Relaxed surfaces of InN (Pnnm)

Miller indices refer to the conventional cell with roughly a = 18.4 Å, b = 5.8 Å, c = 3.5 Å. A slab's termination, or an adsorbate's site, needn't be the most stable one. Unless it was free, the lattice is the bulk crystal's, which may come from another functional.

A (100) slab (12 In and 12 N atoms), relaxed in r2SCAN:
24
Lattice="3.556 0 0 0 5.7717 0 0 0 30.6403" pbc="T T F"
N 0 1.108 7.163
In 0 4.855 7.421
In 1.778 1.785 8.066
N 1.778 3.952 8.155
N 1.778 1.094 10.194
In 1.778 4.7 10.255
In 0 1.787 11.186
N 0 3.967 11.218
N 0 1.078 13.25
In 0 4.683 13.279
In 1.778 1.774 14.23
N 1.778 3.981 14.243
N 1.778 1.791 16.397
In 1.778 3.998 16.41
In 0 1.089 17.361
N 0 4.693 17.39
N 0 1.804 19.423
In 0 3.984 19.455
In 1.778 1.072 20.385
N 1.778 4.678 20.447
N 1.778 1.82 22.485
In 1.778 3.986 22.574
In 0 0.916 23.219
N 0 4.664 23.477

A (010) slab (24 In and 24 N atoms), relaxed in r2SCAN:
48
Lattice="3.556 0 0 0 18.4608 0 0 0 23.7323" pbc="T T F"
N 1.778 4.15 7.096
N 1.778 10.304 7.096
N 1.778 16.457 7.095
In 1.778 2.131 7.347
In 1.778 8.285 7.346
In 1.778 14.439 7.347
In 0 5.042 7.729
In 0 11.196 7.729
In 0 17.35 7.729
N 0 1.08 7.794
N 0 7.234 7.794
N 0 13.388 7.794
N 0 5.072 9.993
N 0 11.226 9.993
N 0 17.379 9.993
In 0 1.064 10.055
In 0 7.218 10.055
In 0 13.371 10.055
In 1.778 4.184 10.742
In 1.778 10.338 10.742
In 1.778 16.491 10.742
N 1.778 1.999 10.766
N 1.778 8.152 10.766
N 1.778 14.306 10.766
In 1.778 1.97 12.99
N 1.778 4.155 12.966
In 1.778 8.123 12.99
N 1.778 10.309 12.967
In 1.778 14.277 12.991
N 1.778 16.462 12.967
N 0 1.082 13.739
In 0 5.089 13.678
N 0 7.235 13.739
In 0 11.243 13.678
N 0 13.389 13.739
In 0 17.397 13.678
N 0 5.073 15.938
N 0 11.227 15.938
N 0 17.381 15.938
In 0 1.111 16.004
In 0 7.265 16.003
In 0 13.418 16.003
In 1.778 4.022 16.385
In 1.778 10.176 16.386
In 1.778 16.33 16.386
N 1.778 2.004 16.637
N 1.778 8.157 16.637
N 1.778 14.311 16.636

A (110) slab (24 In and 24 N atoms), relaxed in r2SCAN:
48
Lattice="3.556 0 0 0 19.342 0 0 0 25.7359" pbc="T T F"
In 1.778 2.745 7.497
N 0 3.797 7.473
N 1.778 9.434 8.009
N 1.778 0.934 8.596
In 0 10.294 8.636
In 1.778 7.5 8.761
In 0 19.179 8.871
In 0 4.487 9.515
N 0 6.677 9.524
N 0 17.275 9.59
N 1.778 14.097 9.779
In 1.778 16.181 9.862
N 1.778 3.826 10.518
N 0 11.165 10.555
In 0 13.374 10.571
In 1.778 1.69 10.828
N 0 0.705 11.43
In 1.778 10.503 11.552
In 0 7.248 11.693
N 1.778 8.393 12.025
In 0 17.947 11.994
N 1.778 16.79 12.111
In 1.778 4.415 12.637
N 0 13.774 12.774
N 0 5.568 12.962
In 1.778 14.927 13.099
N 1.778 2.552 13.625
In 0 1.395 13.742
N 1.778 10.949 13.711
In 0 12.094 14.043
In 1.778 8.839 14.184
N 0 18.637 14.306
In 1.778 17.652 14.908
In 0 5.968 15.165
N 0 8.177 15.181
N 1.778 15.516 15.218
In 1.778 3.161 15.874
N 1.778 5.245 15.957
N 0 2.067 16.146
N 0 12.665 16.211
In 0 14.855 16.221
In 0 0.163 16.865
In 1.778 11.842 16.975
In 0 9.048 17.1
N 1.778 18.408 17.14
N 1.778 9.908 17.727
In 1.778 16.597 18.239
N 0 15.545 18.263

A (211) slab (48 In and 48 N atoms), relaxed in r2SCAN:
96
Lattice="6.7792 0 0 -3.0485 19.4285 0 0 0 25.3421" pbc="T T F"
In 2.444 8.06 7.299
N 0.857 0.28 7.466
In 1.722 5.142 7.655
In -0.805 9.821 7.811
N 1.087 17.582 7.764
N 3.953 16.245 7.916
N 0.816 16.417 7.947
In 0.939 2.281 8.063
N -0.588 11.807 8.112
In 3.297 18.208 8.14
N 4.465 8.389 8.214
In 5.228 6.441 8.432
N 2.805 12.862 8.404
N 1.229 9.35 8.507
In 2.51 14.903 8.562
In -0.455 19.135 8.556
N 3.65 5.119 8.841
In 4.289 3.111 8.877
In 1.321 11.59 9.041
In -1.161 15.92 9.064
N 0.355 6.055 9.179
N 2.775 1.774 9.264
In 4.636 12.485 9.346
N 6.214 2.77 9.585
In 0.905 7.957 10.146
N -0.601 17.718 10.167
N 2.78 18.608 10.263
In 4.185 8.901 10.403
N -1.434 14.273 10.431
In 0.007 4.534 10.71
N 1.917 15.27 10.719
N 4.329 10.954 10.936
In 5.817 1.177 11.012
In 3.324 5.506 11.032
In 1.296 17.315 11.088
N 2.73 7.569 11.211
N 0.985 11.823 11.243
In 2.418 2.083 11.422
N -0.689 8.484 11.445
In 0.423 13.915 11.453
In -2.172 18.22 11.463
N 1.834 4.162 11.752
In 3.763 14.88 11.797
N 5.204 5.153 12.033
In -0.572 10.595 11.992
N 0.87 0.842 12.147
In 2.803 11.484 12.327
N 4.315 1.821 12.413
N -2.449 16.664 12.93
In -0.938 7.001 13.015
N 0.996 17.643 13.195
N 3.44 13.332 13.309
In 2.437 7.889 13.351
In 4.882 3.605 13.545
N 0.031 14.323 13.59
In 4.037 0.265 13.88
In 1.442 4.57 13.89
N 2.554 10.001 13.897
In -0.552 16.402 13.92
N 0.88 6.662 14.099
N -0.864 10.916 14.131
In 0.569 1.17 14.254
In -1.458 12.979 14.31
In 2.828 17.308 14.33
N 4.316 7.531 14.406
N -0.051 3.215 14.623
In 1.858 13.951 14.632
N 3.299 4.212 14.911
In 4.46 9.584 14.939
N 2.816 19.306 15.079
N 2.466 0.767 15.175
In 0.96 10.528 15.196
N 2.431 15.714 15.757
In 4.009 6 15.996
N -0.909 16.71 16.078
N 1.511 12.43 16.163
In 3.026 2.565 16.278
In 0.545 6.895 16.301
N -1.784 13.366 16.501
In 4.355 15.374 16.466
In 6.135 3.582 16.78
N 0.636 9.135 16.835
In -0.728 18.778 16.786
N 5.84 5.623 16.938
In 3.417 12.044 16.91
N 4.179 10.096 17.128
In 5.347 0.277 17.202
N 2.453 6.678 17.23
In 0.926 16.204 17.279
N 1.049 2.068 17.396
N 4.692 2.24 17.426
In 2.67 8.664 17.531
N 0.778 0.903 17.578
In 0.144 13.343 17.687
N 1.009 18.205 17.876
In -0.578 10.425 18.043
